Relaxed structures: Cu3Mg2CdSb4

Hydrostatic pressure was applied to Cu3Mg2CdSb4. The atoms and the lattice relaxed at each pressure.

Cu3Mg2CdSb4 (P-42m), unstable to distortion according to a learned potential, relaxed in PBEsol (VASP):
{"group": "P-42m", "cell": {"a": 6.012, "c": 6.653}, "sites": [["Cd", "1d", 0.5, 0.5, 0], ["Cu", "1c", 0, 0, 0.5], ["Cu", "2e", 0, 0.5, 0], ["Mg", "2f", 0, 0.5, 0.5], ["Sb", "4n", 0.2012, 0.2012, 0.2098]]}

Cu3Mg2CdSb4 (P-42m), at 2 GPa, relaxed in PBEsol (VASP):
{"group": "P-42m", "cell": {"a": 5.93, "c": 6.62}, "sites": [["Cd", "1d", 0.5, 0.5, 0], ["Cu", "1c", 0, 0, 0.5], ["Cu", "2e", 0, 0.5, 0], ["Mg", "2f", 0, 0.5, 0.5], ["Sb", "4n", 0.2013, 0.2013, 0.2105]]}

Cu3Mg2CdSb4 (P-42m), at 4 GPa, relaxed in PBEsol (VASP):
{"group": "P-42m", "cell": {"a": 5.864, "c": 6.584}, "sites": [["Cd", "1d", 0.5, 0.5, 0], ["Cu", "1c", 0, 0, 0.5], ["Cu", "2e", 0, 0.5, 0], ["Mg", "2f", 0, 0.5, 0.5], ["Sb", "4n", 0.2014, 0.2014, 0.2111]]}

Cu3Mg2CdSb4 (P-42m), at 6 GPa, relaxed in PBEsol (VASP):
{"group": "P-42m", "cell": {"a": 5.806, "c": 6.552}, "sites": [["Cd", "1d", 0.5, 0.5, 0], ["Cu", "1c", 0, 0, 0.5], ["Cu", "2e", 0, 0.5, 0], ["Mg", "2f", 0, 0.5, 0.5], ["Sb", "4n", 0.2015, 0.2015, 0.2115]]}

Cu3Mg2CdSb4 (P-42m), at 8 GPa, relaxed in PBEsol (VASP):
{"group": "P-42m", "cell": {"a": 5.753, "c": 6.526}, "sites": [["Cd", "1d", 0.5, 0.5, 0], ["Cu", "1c", 0, 0, 0.5], ["Cu", "2e", 0, 0.5, 0], ["Mg", "2f", 0, 0.5, 0.5], ["Sb", "4n", 0.2015, 0.2015, 0.212]]}
